Relaxed structures: P63/m Sr3GaN3(0001) on P42/nmc ZrO2(101)

1 cell of Sr3GaN3(0001) on 2 of ZrO2(101), with [2-1-10] along [010]; the film is strained by −3.3% and −4.7% in the plane and +2.5% along its normal. The learned potential PET-MAD placed the film on the substrate, for up to three pairs of terminations. DFT then relaxed up to 6 Å on each side of the interface, with the rest of the substrate held and the rest of the film rigid, and the same atoms of each slab alone.

The interface (9 Ga, 27 N, 56 O, 27 Sr and 28 Zr atoms), relaxed in r2SCAN+rVV10:
147
Lattice="-7.1917 0 0 -3.5958 -6.3232 0 0 0 57.6" pbc="T T F"
O -5.413 -0.567 6.83
O -1.818 -0.567 6.83
O -7.19 -4.065 7.045
O -3.594 -4.065 7.045
Zr -8.994 -5.008 7.659
Zr -5.399 -5.008 7.659
Zr -7.173 -1.747 7.776
Zr -3.577 -1.747 7.776
O -5.387 -2.622 8.348
O -1.791 -2.622 8.348
O -7.2 -6.211 8.607
O -3.604 -6.211 8.607
O -8.995 -4.787 9.743
O -5.399 -4.787 9.743
O -7.187 -2.025 10.011
O -3.591 -2.025 10.011
Zr -5.392 -2.908 10.604
Zr -1.796 -2.908 10.604
Zr -7.19 -6.034 10.658
Zr -3.594 -6.034 10.658
O -5.393 -0.58 11.23
O -1.797 -0.58 11.23
O -7.193 -4.152 11.51
O -3.597 -4.152 11.51
O -5.394 -2.713 12.693
O -1.798 -2.713 12.693
O -7.192 -6.301 12.988
O -3.596 -6.301 12.988
Zr -7.192 -3.995 13.58
Zr -3.596 -3.995 13.58
Zr -5.394 -0.834 13.58
Zr -1.798 -0.834 13.58
O -8.99 -4.852 14.172
O -5.394 -4.852 14.172
O -7.192 -2.117 14.467
O -3.596 -2.117 14.467
O -5.394 -0.668 15.651
O -1.798 -0.668 15.651
O -7.192 -4.256 15.946
O -3.596 -4.256 15.946
Zr -8.99 -5.112 16.538
Zr -5.394 -5.112 16.538
Zr -7.192 -1.951 16.538
Zr -3.596 -1.951 16.538
O -5.394 -2.807 17.13
O -1.798 -2.807 17.13
O -7.192 -0.072 17.425
O -3.596 -0.072 17.425
O -8.99 -4.946 18.609
O -5.394 -4.946 18.609
O -7.192 -2.211 18.904
O -3.596 -2.211 18.904
Zr -7.192 -6.229 19.496
Zr -3.596 -6.229 19.496
Zr -5.394 -3.067 19.496
Zr -1.798 -3.067 19.496
O -5.394 -0.762 20.088
O -1.798 -0.762 20.088
O -7.192 -4.35 20.383
O -3.596 -4.35 20.383
O -5.436 -2.882 21.553
O -1.728 -2.885 21.562
O -7.186 -0.214 21.924
O -3.614 -0.136 21.855
Zr -7.211 -4.246 22.395
Zr -3.61 -4.221 22.436
Zr -5.363 -1.023 22.51
Zr -1.849 -0.997 22.519
O -5.404 -5.05 22.992
O -9.004 -5.033 23.087
O -3.583 -2.321 23.216
O -7.152 -2.37 23.386
O -5.196 -0.897 24.644
O -2.024 -0.821 24.608
O -3.656 -4.323 24.893
O -7.205 -4.903 25.169
Zr -7.064 -2.149 25.326
Zr -3.591 -2.221 25.351
Zr -5.344 -5.339 25.746
Zr -9.131 -5.161 25.665
O -8.816 -2.993 25.889
O -5.505 -3.146 26.096
O -7.147 -0.315 26.148
O -3.594 -1.697 27.284
N -9.377 -4.853 27.761
N -5.399 -5.599 27.851
Ga -3.553 -6.159 28.108
Sr -1.574 -2.465 28.339
Sr -5.002 -3.253 28.486
Sr -7.713 -6.3 28.729
N -6.594 -1.335 29.058
N -4.488 -3.732 31.246
Sr -5.317 -6.095 31.279
Ga -3.428 -2.171 31.343
Sr -9.314 -4.789 31.382
N -1.583 -2.398 31.4
Sr -6.329 -2.012 31.378
N -4.113 -0.417 31.378
N -5.246 -6.199 34.087
N -9.492 -4.824 34.085
Sr -4.699 -3.786 34.085
Sr -8.544 -2.492 34.083
N -6.195 -1.763 34.085
Sr -4.109 -0.202 34.084
Ga -6.974 -0.047 34.087
Sr -5.416 -6.036 36.853
Sr -9.258 -4.742 36.855
N -4.465 -3.704 36.857
N -1.52 -2.328 36.854
Ga -3.387 -2.158 36.854
Sr -6.252 -2.003 36.855
N -4.169 -0.443 36.856
N -5.246 -6.199 39.625
N -9.492 -4.824 39.623
Sr -4.699 -3.786 39.624
Sr -8.544 -2.492 39.622
N -6.195 -1.763 39.623
Sr -4.109 -0.202 39.622
Ga -6.974 -0.047 39.626
Sr -5.416 -6.036 42.392
Sr -9.258 -4.742 42.394
N -4.465 -3.704 42.395
N -1.52 -2.328 42.393
Ga -3.387 -2.158 42.392
Sr -6.252 -2.003 42.393
N -4.169 -0.443 42.394
N -5.246 -6.199 45.163
N -9.492 -4.824 45.162
Sr -4.699 -3.786 45.162
Sr -8.544 -2.492 45.16
N -6.195 -1.763 45.161
Sr -4.109 -0.202 45.161
Ga -6.974 -0.047 45.164
Sr -5.402 -6.038 47.911
Sr -9.261 -4.75 47.915
N -4.473 -3.699 47.938
N -1.52 -2.334 47.938
Sr -6.256 -1.988 47.917
N -4.163 -0.439 47.938
Ga -3.388 -2.156 47.952
N -5.257 -6.29 50.612
N -9.558 -4.774 50.615
Sr -4.756 -3.83 50.629
Sr -8.477 -2.524 50.646
N -6.112 -1.737 50.634
Sr -4.112 -0.129 50.649
Ga -6.974 -0.051 50.773

The strained slab of P63/m Sr3GaN3(0001) alone (9 Ga, 27 N and 27 Sr atoms), relaxed in r2SCAN+rVV10:
63
Lattice="-7.1917 0 0 -3.5958 -6.3232 0 0 0 35.84" pbc="T T F"
Ga -6.988 -0.036 6.787
N -5.266 -6.274 6.948
N -9.571 -4.764 6.945
Sr -4.762 -3.817 6.923
Sr -8.495 -2.501 6.908
N -6.128 -1.72 6.928
Sr -4.132 -0.124 6.905
Sr -5.405 -6.04 9.628
Sr -9.29 -4.742 9.626
N -4.489 -3.686 9.61
N -1.533 -2.327 9.608
Ga -3.4 -2.146 9.594
Sr -6.264 -1.961 9.627
N -4.173 -0.426 9.611
N -5.26 -6.188 12.383
N -9.506 -4.812 12.381
Sr -4.713 -3.774 12.381
Sr -8.558 -2.48 12.379
N -6.209 -1.751 12.381
Sr -4.123 -0.19 12.38
Ga -6.988 -0.035 12.383
Sr -5.43 -6.024 15.149
Ga -3.401 -2.146 15.15
Sr -9.272 -4.731 15.151
N -4.479 -3.692 15.153
N -1.534 -2.316 15.15
Sr -6.266 -1.992 15.151
N -4.183 -0.431 15.152
N -5.26 -6.188 17.921
N -9.506 -4.812 17.919
Sr -4.713 -3.774 17.92
Sr -8.558 -2.48 17.918
N -6.209 -1.751 17.919
Sr -4.123 -0.19 17.918
Ga -6.988 -0.035 17.922
Sr -5.43 -6.024 20.688
Sr -9.272 -4.731 20.69
N -4.479 -3.692 20.691
N -1.534 -2.316 20.689
Ga -3.401 -2.146 20.688
Sr -6.266 -1.992 20.689
N -4.183 -0.431 20.69
N -5.26 -6.188 23.459
N -9.506 -4.812 23.458
Sr -4.713 -3.774 23.458
Sr -8.558 -2.48 23.456
N -6.209 -1.751 23.458
Sr -4.123 -0.19 23.457
Ga -6.988 -0.035 23.46
Sr -5.416 -6.027 26.207
Sr -9.275 -4.738 26.211
N -4.487 -3.687 26.235
N -1.534 -2.323 26.234
Ga -3.402 -2.144 26.248
Sr -6.27 -1.976 26.213
N -4.177 -0.427 26.234
N -5.271 -6.278 28.908
N -9.572 -4.762 28.911
Sr -4.77 -3.818 28.925
Sr -8.491 -2.512 28.942
N -6.126 -1.726 28.93
Sr -4.126 -0.117 28.945
Ga -6.988 -0.039 29.069
